Relaxed structures from a DFT study of an O vacancy near the interface of amorphous HfO2 on amorphous InGaZn4O7

They can include metastable forms and reference structures, such as a clean host or a free molecule. Learned potentials proposed many of the starting structures, and made any amorphous part.

A reaction's end (Ga11H2Hf40In11O156Zn44, charge +2), relaxed in r2SCAN:
264
Lattice="11 0 0 0 11 0 0 0 26.5684" pbc="T T T"
O 4.381 8.585 0.141
O 10.937 7.098 0.531
O 2.958 6.455 0.634
O 9.713 9.476 0.833
In 1.471 2.487 0.864
O 6.759 8.946 0.902
Zn 0.156 10.762 1.023
Zn 7.335 7.088 1.061
O 6.169 5.529 1.28
Zn 5.897 1.756 1.427
Zn 2.838 8.335 1.425
O 1.319 4.461 1.464
O 1.838 9.925 1.493
O 5.142 10.946 1.543
In 7.985 10.481 1.56
Zn 4.417 5.978 1.946
O 10.857 1.535 2.006
Zn 3.299 0.004 2.183
Zn 10.161 7.914 2.157
O 7.791 1.405 2.288
O 2.606 1.806 2.491
Zn 5.535 9.101 2.486
O 5.386 3.208 2.576
O 8.9 4.088 2.613
Zn 6.921 4.327 2.643
Ga 9.295 2.323 2.738
O 8.417 7.216 2.745
O 4.226 7.775 2.848
Zn 1.467 5.155 3.208
O 3.447 5.391 3.598
O 0.102 6.478 3.641
O 7.039 9.92 3.567
Zn 0.965 1.783 3.737
In 3.717 3.175 3.725
O 10.23 9.135 3.895
O 3.947 10.542 4.047
In 9.05 5.655 4.066
Zn 5.758 0.192 4.35
O 1.7 3.49 4.407
Zn 8.187 8.612 4.387
O 9.935 1.832 4.483
Ga 3.61 7.037 4.545
O 7.108 4.81 4.577
O 2.17 8.316 4.572
Zn 10.096 10.896 4.707
Ga 0.382 7.927 4.759
O 4.996 2.012 5.037
O 1.222 0.24 5.157
Ga 2.703 9.984 5.208
Zn 6.354 3.302 5.416
O 8.254 7.145 5.641
O 5.023 7.317 5.685
O 10.03 4.909 5.828
Zn 1.018 4.635 5.858
Zn 6.524 6.088 6.007
Zn 9.534 3.013 6.064
O 8.916 10.368 6.146
O 2.313 6.038 6.264
O 5.979 10.775 6.351
O 0.066 7.926 6.573
Ga 1.136 1.276 6.714
O 7.754 2.341 6.725
Zn 5.364 8.927 6.674
Zn 4.638 1.226 6.763
O 5.405 4.482 6.841
Ga 7.647 0.424 6.929
O 0.423 2.936 6.884
O 3.258 9.409 6.921
Zn 3.721 5.236 7.327
In 9.478 6.526 7.268
Zn 10.194 9.546 7.418
O 2.822 1.043 7.458
Zn 1.921 7.59 7.572
O 0.065 0.291 7.862
O 7.729 5.392 7.956
In 6.629 3.542 8.349
O 6.355 8.229 8.276
O 5.247 1.942 8.482
Ga 2.631 10.378 8.5
Zn 0.71 3.94 8.573
O 7.607 0.144 8.743
O 2.686 4.022 8.748
O 10.757 5.621 8.704
O 3.489 6.799 8.776
O 9.397 8.384 8.811
O 1.408 9.037 8.909
Zn 3.346 2.251 9.23
Zn 4.617 8.266 9.293
In 6.768 6.364 9.498
Ga 0.261 0.979 9.575
O 4.19 10.134 9.621
Zn 5.681 0.547 9.76
O 10.899 2.72 9.844
In 7.645 9.259 9.785
O 2.053 0.695 9.927
O 5.445 4.76 9.998
Zn 8.321 1.202 10.278
In 3.373 5.339 10.295
O 7.478 2.939 10.361
Ga 10.241 5.991 10.404
In 10.876 9.031 10.407
O 10.001 0.085 10.571
O 6.043 7.897 10.756
O 8.392 6.099 10.862
O 4.237 1.833 11.03
O 0.421 7.172 11.145
O 6.918 10.931 11.194
Zn 5.67 3.228 11.327
O 8.879 8.872 11.516
In 3.317 10.78 11.531
Zn 0.552 3.157 11.594
Zn 8.461 4.168 11.554
O 10.389 4.66 11.721
O 2.373 4.223 11.804
O 3.655 6.701 11.995
O 1.531 9.718 11.995
Zn 2.016 7.83 12.188
Ga 5.152 7.738 12.358
Zn 9.134 10.619 12.37
Zn 2.906 2.4 12.478
Zn 8.248 7.338 12.546
O 4.611 9.459 12.711
H 7.787 1.622 12.94
O 0.964 1.916 13.001
Zn 6.219 10.68 13.037
O 8.724 1.45 13.119
O 5.105 3.823 13.089
Zn 0.121 5.697 13.191
O 7.955 4.019 13.38
Zn 3.368 5.037 13.357
O 3.617 0.714 13.517
O 6.389 6.972 13.477
H 6.173 1.286 13.576
Zn 1.042 10.844 13.732
O 1.412 7.008 13.806
O 9.567 6.812 13.875
O 10.167 10.05 13.91
Zn 6.4 4.953 14.07
O 7.224 9.535 14.272
Zn 10.915 8.271 14.381
Ga 8.994 2.977 14.455
O 2.937 3.116 14.478
O 10.616 4.297 14.628
Zn 3.757 9.995 14.583
Hf 4.734 2.255 14.666
Hf 0.97 2.639 15.02
O 1.862 9.388 14.986
O 3.255 5.707 15.13
Hf 8.806 10.135 15.45
O 1.393 0.803 15.519
Hf 6.552 7.847 15.514
O 4.362 8.322 15.452
O 10.026 1.911 15.574
O 7.376 5.91 15.572
Hf 9.419 5.738 15.661
Hf 2.361 7.465 15.723
O 5.281 3.866 15.874
O 4.904 0.907 16.086
O 0.27 7.123 16.113
O 8.559 8.176 16.084
O 8.385 3.806 16.162
O 7.774 0.656 16.305
O 10.486 9.709 16.516
O 1.676 3.493 16.748
Hf 3.39 4.647 16.846
O 5.64 6.708 17.038
O 6.202 9.294 17.003
Hf 1.337 10.512 17.081
Hf 8.907 2.135 17.413
Hf 6.6 4.889 17.368
O 2.595 8.95 17.42
O 3.013 6.485 17.525
Hf 6.047 0.253 17.572
O 9.522 6.041 17.64
Hf 10.28 7.986 17.742
Hf 4.531 8.232 17.87
O 2.15 0.975 18.147
O 10.438 0.971 18.157
O 4.825 4.359 18.313
O 10.188 3.493 18.405
Hf 0.99 2.5 18.563
O 7.59 3.381 18.561
O 4.708 10.151 18.697
O 7.766 0.713 18.78
O 8.702 8.803 18.807
O 0.231 9.593 18.803
O 7.348 5.988 18.989
O 5.293 1.671 19.162
O 2.297 4.05 19.17
O 0.534 7.128 19.298
Hf 9.054 4.937 19.429
Hf 9.477 10.668 19.613
O 5.461 7.731 19.692
Hf 4.202 3.359 19.998
Hf 7.566 7.792 20.169
Hf 1.663 5.706 20.281
Hf 4.376 0.075 20.403
Hf 1.15 8.862 20.449
O 0.768 2.119 20.537
Hf 7.207 2.087 20.452
O 2.438 10.415 20.502
O 10.814 4.8 20.731
O 2.713 7.543 20.702
O 9.103 1.333 20.763
O 8.947 6.558 20.888
O 8.46 3.792 20.995
O 3.403 1.761 21.083
O 5.841 3.54 21.069
O 10.932 10.456 21.145
O 3.526 5.035 21.178
O 8.44 9.605 21.176
O 6.226 0.455 21.252
Hf 10.197 2.828 21.62
Hf 4.651 7.456 21.588
O 4.634 9.549 21.811
Hf 1.658 0.782 21.855
O 10.996 8.01 22.042
O 6.682 8.109 22.077
O 1.348 5.902 22.352
O 5.752 5.953 22.54
Hf 10.071 6.024 22.555
O 7.459 2.293 22.729
Hf 6.445 10.12 22.739
Hf 9.823 9.808 22.81
O 10.89 1.283 22.916
O 1.736 3.258 22.947
Hf 6.58 4.109 22.946
O 1.737 9.709 22.967
Hf 2.987 4.681 23.139
O 10.281 4.02 23.26
O 3.58 7.278 23.333
O 8.211 5.488 23.416
Hf 1.563 7.706 23.454
O 4.645 3.515 23.647
O 8.914 8.092 23.629
O 8.232 10.785 23.588
O 2.409 0.998 23.771
Hf 7.051 7.108 24.004
O 5.664 0.525 24.192
Hf 0.547 2.485 24.521
O 10.972 6.705 24.488
O 5.98 8.86 24.486
Hf 7.717 1.485 24.653
O 10.78 9.638 24.671
O 2.464 5.677 24.844
Hf 4.066 1.901 24.858
O 9.533 2.05 25.046
O 7.242 3.597 24.971
Zn 9.151 4.103 24.969
Hf 1.857 10.421 24.974
O 5.598 6.08 25.18
O 2.156 8.408 25.274
Hf 3.926 7.148 25.447
O 2.413 2.911 25.604
Hf 9.854 8.076 25.623
O 3.644 0.035 25.787
O 10.977 4.075 25.789
O 8.146 7.068 25.84
O 0.819 0.868 26.019
Hf 5.519 10.157 26.08
Zn 5.937 4.393 26.23
O 7.23 0.359 26.307
O 5.18 2.57 26.347
Hf 1.106 5.632 26.403

A reaction's end (Ga11H2Hf40In11O156Zn44, charge +2), relaxed in r2SCAN:
264
Lattice="11 0 0 0 11 0 0 0 26.5684" pbc="T T T"
O 4.36 8.59 0.16
O 10.92 7.114 0.535
O 2.95 6.451 0.63
O 9.692 9.487 0.843
In 1.442 2.508 0.87
O 6.726 8.957 0.932
Zn 0.137 10.769 1.04
Zn 7.319 7.105 1.071
O 6.154 5.548 1.282
Zn 5.884 1.781 1.452
O 1.284 4.475 1.472
Zn 2.827 8.327 1.456
O 1.833 9.931 1.454
In 7.963 10.486 1.575
O 5.143 10.968 1.551
O 10.831 1.544 2.011
Zn 4.396 5.969 1.957
Zn 3.288 0.016 2.156
Zn 10.129 7.91 2.162
O 7.768 1.412 2.294
O 2.598 1.816 2.473
Zn 5.511 9.095 2.534
O 5.367 3.239 2.58
O 8.881 4.091 2.619
Zn 6.906 4.352 2.654
Ga 9.27 2.328 2.758
O 8.392 7.215 2.752
O 4.207 7.755 2.867
Zn 1.439 5.135 3.231
O 3.421 5.368 3.593
O 0.074 6.463 3.628
O 7.026 9.919 3.581
Zn 0.95 1.776 3.716
In 3.702 3.17 3.734
O 10.213 9.128 3.895
O 3.955 10.518 4.006
In 9.033 5.655 4.08
Zn 5.753 0.193 4.362
O 1.684 3.465 4.427
Zn 8.173 8.619 4.422
O 9.909 1.821 4.496
O 2.147 8.296 4.531
O 7.094 4.804 4.592
Ga 3.58 6.995 4.576
Ga 0.363 7.908 4.743
Zn 10.074 10.887 4.713
O 4.996 1.996 5.02
O 1.217 0.227 5.078
Ga 2.692 9.965 5.15
Zn 6.351 3.287 5.414
O 8.254 7.131 5.644
O 5.022 7.294 5.681
O 10.02 4.885 5.829
Zn 1.005 4.608 5.899
Zn 6.517 6.069 6.039
Zn 9.518 2.997 6.089
O 8.865 10.324 6.126
O 2.33 6.022 6.221
O 5.964 10.773 6.371
Ga 1.136 1.274 6.631
O 0.059 7.871 6.553
O 7.732 2.32 6.736
Zn 5.359 8.911 6.66
Zn 4.638 1.236 6.757
O 5.364 4.426 6.839
O 0.409 2.914 6.911
O 3.243 9.377 6.856
Ga 7.64 0.404 6.952
Zn 3.694 5.198 7.342
In 9.466 6.49 7.279
O 2.813 1.02 7.364
Zn 10.172 9.482 7.365
Zn 1.93 7.571 7.531
O 0.065 0.217 7.715
O 7.672 5.389 7.916
O 6.361 8.232 8.26
In 6.595 3.523 8.352
Ga 2.609 10.35 8.408
O 5.184 1.933 8.515
Zn 0.649 3.829 8.686
O 10.728 5.539 8.696
O 3.491 6.784 8.741
O 7.602 0.156 8.781
O 2.627 4.008 8.761
O 9.381 8.333 8.772
O 1.404 8.997 8.851
Zn 3.279 2.228 9.194
Zn 4.62 8.252 9.268
Ga 0.197 0.866 9.435
In 6.758 6.336 9.5
O 4.183 10.133 9.525
Zn 5.721 0.465 9.647
O 2.008 0.673 9.792
O 10.714 2.554 9.809
In 7.669 9.248 9.774
O 5.395 4.753 10.017
O 7.404 2.969 10.328
In 3.329 5.366 10.292
Ga 10.246 5.87 10.412
In 10.868 8.943 10.355
Zn 8.29 1.246 10.457
O 9.992 10.943 10.457
O 6.048 7.878 10.729
O 8.393 6.063 10.852
O 4.059 1.824 11.087
O 0.381 7.106 11.152
O 6.835 10.977 11.22
Zn 5.607 3.157 11.288
In 3.281 10.787 11.401
O 8.835 8.874 11.522
Zn 8.363 4.146 11.583
O 10.38 4.468 11.643
Zn 10.782 2.539 11.755
O 2.365 4.372 11.834
O 1.505 9.733 11.846
O 3.614 6.738 11.973
Zn 2.726 2.564 12.323
Ga 5.14 7.689 12.315
Zn 1.983 7.901 12.254
Zn 9.177 10.671 12.331
Zn 8.268 7.307 12.519
O 4.466 9.376 12.539
O 9.107 1.706 12.602
O 1.051 1.695 12.969
Zn 6.084 10.572 12.966
Zn 0.092 5.517 13.086
O 5.444 3.551 13.154
Zn 2.932 5.321 13.391
O 8.168 4.247 13.477
O 6.396 6.987 13.465
O 4.473 0.606 13.703
O 1.413 6.779 13.726
Zn 1.004 10.732 13.677
O 9.58 6.724 13.85
O 10.157 9.971 13.851
H 6.928 1.865 14.067
Zn 6.437 4.965 14.062
Ga 9.084 2.84 14.222
O 2.905 3.003 14.316
Zn 10.896 8.151 14.315
O 7.2 9.627 14.26
O 1.955 9.179 14.52
Zn 3.815 9.91 14.475
O 10.717 4.138 14.571
H 7.003 1.508 14.743
Hf 4.733 2.398 14.703
Hf 1.026 2.507 15.026
O 3.147 5.662 15.222
O 10.013 1.732 15.42
O 4.39 8.262 15.38
Hf 8.851 10.148 15.428
O 1.505 0.646 15.517
Hf 6.553 7.883 15.502
Hf 9.387 5.542 15.556
O 7.375 5.914 15.592
Hf 2.357 7.498 15.682
O 5.195 4.084 15.934
O 8.443 3.705 16.053
O 0.323 7.167 16.078
O 8.546 8.251 16.072
O 7.815 0.623 16.345
O 5.069 1.305 16.329
O 10.538 9.72 16.486
O 1.742 3.414 16.701
O 6.12 9.372 16.935
Hf 3.375 4.722 16.985
O 5.699 6.805 17.087
O 2.589 9.087 17.245
Hf 1.293 10.631 17.244
Hf 8.934 2.152 17.354
Hf 6.584 4.949 17.386
O 9.513 6.01 17.517
Hf 6.079 0.314 17.622
O 3.06 6.616 17.568
Hf 10.241 7.986 17.66
Hf 4.532 8.302 17.852
O 10.524 0.996 18.097
O 2.211 1.062 18.236
O 10.214 3.52 18.332
O 4.857 4.442 18.409
O 7.622 3.429 18.498
Hf 1.009 2.572 18.586
O 4.693 10.205 18.711
O 7.811 0.775 18.795
O 8.668 8.814 18.76
O 0.187 9.579 18.82
O 7.384 6.032 19.005
O 2.326 4.148 19.089
O 5.332 1.716 19.252
O 0.512 7.132 19.281
Hf 9.087 4.966 19.39
Hf 9.468 10.669 19.626
O 5.462 7.798 19.7
Hf 4.229 3.385 20.044
Hf 7.579 7.816 20.171
Hf 1.652 5.742 20.281
Hf 4.375 0.11 20.424
O 0.782 2.149 20.543
Hf 7.225 2.114 20.477
Hf 1.127 8.871 20.466
O 2.431 10.423 20.499
O 10.837 4.798 20.699
O 2.7 7.563 20.718
O 9.116 1.323 20.799
O 8.507 3.784 20.922
O 8.961 6.568 20.898
O 3.4 1.782 21.118
O 5.862 3.585 21.102
O 8.538 9.573 21.132
O 3.486 5.014 21.207
O 10.957 10.491 21.151
O 6.254 0.449 21.269
Hf 10.206 2.848 21.624
Hf 4.654 7.508 21.591
O 4.59 9.591 21.849
Hf 1.652 0.789 21.875
O 10.997 8.038 22.055
O 6.682 8.186 22.09
O 1.321 5.918 22.359
O 5.77 6.003 22.508
Hf 10.053 6.056 22.575
O 7.457 2.359 22.737
Hf 9.824 9.849 22.811
Hf 6.362 10.165 22.808
O 10.873 1.279 22.931
O 1.68 3.251 22.941
Hf 6.522 4.148 23.005
O 1.733 9.73 22.99
Hf 2.921 4.679 23.152
O 10.253 4.048 23.252
O 3.579 7.299 23.335
O 8.19 5.503 23.447
Hf 1.564 7.721 23.466
O 8.915 8.11 23.626
O 8.199 10.807 23.555
O 4.603 3.542 23.668
O 2.39 1.014 23.799
Hf 7.047 7.149 23.997
O 5.633 0.562 24.214
Hf 0.52 2.486 24.536
O 10.96 6.729 24.496
O 5.935 8.87 24.519
Hf 7.709 1.502 24.66
O 10.763 9.668 24.686
O 2.437 5.711 24.839
Hf 4.035 1.925 24.894
O 7.222 3.598 25.003
Zn 9.129 4.13 24.965
Hf 1.841 10.432 25.002
O 9.518 2.063 25.053
O 5.592 6.074 25.151
O 2.15 8.419 25.285
Hf 3.926 7.159 25.45
O 2.385 2.95 25.606
Hf 9.841 8.101 25.63
O 3.627 0.06 25.817
O 10.953 4.096 25.783
O 8.121 7.117 25.843
O 0.801 0.891 26.035
Hf 5.496 10.17 26.128
O 7.233 0.352 26.297
Zn 5.922 4.409 26.255
O 5.153 2.59 26.374
Hf 1.089 5.648 26.411

A reaction's end (Ga11H2Hf40In11O156Zn44, charge +2), relaxed in HSE06:
264
Lattice="11 0 0 0 11 0 0 0 26.5684" pbc="T T T"
O 4.392 8.592 0.089
O 10.942 7.093 0.524
O 2.957 6.468 0.605
In 1.473 2.496 0.849
O 9.72 9.476 0.83
O 6.777 8.947 0.86
Zn 7.333 7.076 1.038
Zn 0.165 10.773 0.997
O 6.16 5.519 1.256
Zn 2.831 8.363 1.331
Zn 5.89 1.754 1.393
O 1.348 4.47 1.449
O 1.834 9.936 1.506
In 7.989 10.483 1.514
O 5.127 10.948 1.498
Zn 4.404 5.979 1.907
O 10.866 1.555 1.979
Zn 3.295 0.021 2.188
O 7.806 1.397 2.24
Zn 10.177 7.913 2.16
Zn 5.551 9.146 2.424
O 2.597 1.823 2.483
O 5.356 3.2 2.546
O 8.882 4.076 2.612
Zn 6.896 4.316 2.625
Ga 9.297 2.318 2.708
O 8.429 7.2 2.729
O 4.238 7.818 2.762
Zn 1.481 5.173 3.195
O 7.049 9.922 3.536
O 3.453 5.447 3.61
Zn 0.964 1.8 3.73
In 3.712 3.184 3.71
O 0.102 6.473 3.666
O 10.241 9.119 3.918
In 9.033 5.64 4.048
O 3.943 10.538 4.043
Zn 8.189 8.583 4.332
Zn 5.754 0.173 4.363
O 9.941 1.827 4.448
O 1.712 3.509 4.392
Ga 3.676 7.148 4.426
O 7.075 4.814 4.546
O 2.182 8.312 4.641
Zn 10.1 10.891 4.71
Ga 0.388 7.91 4.791
O 4.97 2.048 5.04
O 1.234 0.26 5.176
Ga 2.71 10.005 5.231
Zn 6.333 3.328 5.452
O 8.221 7.133 5.631
O 5.008 7.383 5.643
O 9.979 4.889 5.807
Zn 0.969 4.594 5.852
Zn 6.474 6.123 5.922
Zn 9.521 2.984 6.044
O 8.928 10.438 6.168
O 5.995 10.802 6.341
O 2.159 5.962 6.457
O 10.991 7.917 6.586
Ga 1.132 1.273 6.742
O 7.742 2.368 6.727
Zn 5.339 8.956 6.722
Zn 4.621 1.223 6.756
Ga 7.637 0.46 6.946
O 0.389 2.92 6.898
O 5.431 4.566 6.866
O 3.334 9.546 6.933
In 9.446 6.484 7.241
Zn 3.703 5.249 7.331
Zn 10.145 9.554 7.426
O 2.812 1.094 7.5
Zn 1.747 7.439 7.732
O 0.102 0.267 7.9
O 7.781 5.383 8.059
O 6.336 8.239 8.323
O 5.281 1.976 8.445
In 6.641 3.579 8.363
Ga 2.626 10.377 8.526
Zn 0.724 3.977 8.569
O 10.782 5.686 8.705
O 7.604 0.158 8.752
O 2.697 4.035 8.789
O 3.492 6.816 8.816
O 9.371 8.427 8.851
O 1.416 9.014 8.932
Zn 3.358 2.256 9.2
Zn 4.605 8.28 9.35
In 6.771 6.399 9.525
Ga 0.283 0.999 9.596
O 4.178 10.142 9.67
Zn 5.659 0.576 9.755
In 7.63 9.291 9.821
O 10.954 2.742 9.852
O 2.057 0.674 9.955
O 5.47 4.792 10.028
Zn 8.306 1.206 10.296
In 3.416 5.358 10.291
O 7.49 2.958 10.37
Ga 10.22 6.04 10.4
In 10.845 9.061 10.388
O 10.02 0.109 10.588
O 6.052 7.929 10.81
O 8.385 6.134 10.887
O 4.269 1.832 10.965
O 0.388 7.228 11.149
O 6.912 10.944 11.185
Zn 5.692 3.214 11.321
O 8.871 8.91 11.545
Zn 0.571 3.225 11.595
Zn 8.458 4.203 11.576
In 3.33 10.813 11.57
O 10.383 4.705 11.704
O 2.408 4.29 11.807
O 3.655 6.783 11.977
O 1.552 9.77 12.052
Zn 1.984 7.866 12.19
Zn 2.983 2.496 12.432
Ga 5.147 7.803 12.41
Zn 9.21 10.639 12.401
Zn 8.22 7.369 12.566
O 4.618 9.524 12.82
H 7.832 1.621 12.959
O 1.062 2.102 13.046
Zn 6.282 10.673 13.043
O 8.773 1.466 13.116
O 5.003 3.751 13.074
Zn 0.089 5.716 13.208
Zn 3.418 5.14 13.282
O 7.887 3.964 13.381
O 3.618 0.875 13.459
O 6.34 6.957 13.521
H 6.234 1.286 13.564
O 1.374 7.061 13.817
Zn 1.098 10.753 13.808
O 9.521 6.782 13.89
O 10.181 10.026 13.958
Zn 6.361 4.894 14.125
O 7.258 9.501 14.295
Zn 10.833 8.221 14.416
Ga 8.999 3.001 14.466
O 10.585 4.304 14.62
Hf 4.744 2.207 14.668
Zn 3.896 10.105 14.776
O 3.003 3.142 14.872
O 3.313 5.756 15.04
Hf 0.963 2.643 15.053
O 2.002 9.438 15.072
O 1.348 0.79 15.51
Hf 8.811 10.104 15.493
O 10.017 1.935 15.598
O 7.384 5.895 15.601
Hf 6.567 7.814 15.552
O 4.405 8.323 15.57
Hf 9.414 5.735 15.707
Hf 2.369 7.466 15.723
O 5.411 3.82 15.811
O 4.881 0.674 15.956
O 0.272 7.107 16.118
O 8.596 8.137 16.099
O 8.401 3.816 16.191
O 7.761 0.649 16.294
O 10.513 9.681 16.525
Hf 3.36 4.556 16.674
O 1.53 3.58 16.816
O 5.65 6.67 17.059
O 6.28 9.253 17.06
Hf 1.356 10.487 17.084
Hf 8.89 2.123 17.421
Hf 6.573 4.855 17.373
O 3.003 6.4 17.427
O 2.561 8.878 17.474
Hf 6.047 0.198 17.556
O 9.548 6.028 17.685
Hf 10.313 7.963 17.77
Hf 4.516 8.184 17.857
O 2.138 0.996 18.108
O 10.411 0.95 18.157
O 4.746 4.263 18.202
O 10.134 3.45 18.473
Hf 0.956 2.496 18.569
O 7.555 3.353 18.568
O 4.681 10.119 18.654
O 7.748 0.676 18.765
O 8.733 8.789 18.819
O 0.241 9.59 18.812
O 7.331 5.96 18.992
O 5.272 1.628 19.118
O 2.247 3.989 19.259
O 0.544 7.12 19.316
Hf 9.022 4.921 19.447
Hf 9.478 10.657 19.611
O 5.466 7.711 19.685
Hf 4.168 3.333 19.954
Hf 7.562 7.779 20.152
Hf 1.66 5.683 20.293
Hf 4.364 0.045 20.369
Hf 7.178 2.058 20.429
O 0.737 2.096 20.545
Hf 1.154 8.845 20.454
O 2.427 10.403 20.481
O 9.081 1.331 20.738
O 10.785 4.79 20.746
O 2.717 7.528 20.684
O 8.941 6.55 20.874
O 3.394 1.732 21.043
O 5.814 3.511 21.023
O 8.406 3.793 21.031
O 3.543 5.045 21.146
O 10.914 10.432 21.148
O 6.204 0.427 21.214
O 8.407 9.602 21.178
Hf 10.169 2.808 21.615
Hf 4.65 7.437 21.569
Hf 1.648 0.768 21.83
O 4.64 9.525 21.783
O 10.988 7.989 22.042
O 6.68 8.075 22.057
O 1.353 5.894 22.343
O 5.736 5.93 22.547
Hf 10.075 6.002 22.533
O 7.43 2.242 22.699
Hf 6.461 10.095 22.7
Hf 9.808 9.775 22.807
O 10.903 1.297 22.901
Hf 6.625 4.096 22.871
O 1.736 9.689 22.94
O 1.784 3.287 22.973
Hf 3.042 4.703 23.121
O 10.288 4.006 23.252
O 3.567 7.254 23.312
O 8.215 5.492 23.371
Hf 1.549 7.691 23.451
O 4.67 3.508 23.618
O 8.904 8.088 23.635
O 8.234 10.77 23.579
O 2.406 0.994 23.737
Hf 7.05 7.088 23.992
O 5.672 0.504 24.166
O 5.989 8.85 24.446
Hf 0.571 2.488 24.499
O 10.971 6.691 24.485
Hf 7.713 1.478 24.624
O 10.789 9.609 24.65
Hf 4.072 1.898 24.818
O 2.471 5.671 24.833
O 7.259 3.603 24.911
Hf 1.861 10.422 24.936
O 9.533 2.044 25.017
Zn 9.169 4.073 24.965
O 5.597 6.091 25.176
O 2.159 8.409 25.256
Hf 3.927 7.148 25.416
O 2.432 2.882 25.609
Hf 9.854 8.061 25.616
O 3.65 0.026 25.734
O 10.998 4.056 25.791
O 8.159 7.036 25.824
O 0.828 0.86 25.989
Hf 5.527 10.16 26.031
Zn 5.949 4.388 26.178
O 7.234 0.354 26.277
O 5.21 2.556 26.294
Hf 1.112 5.628 26.384
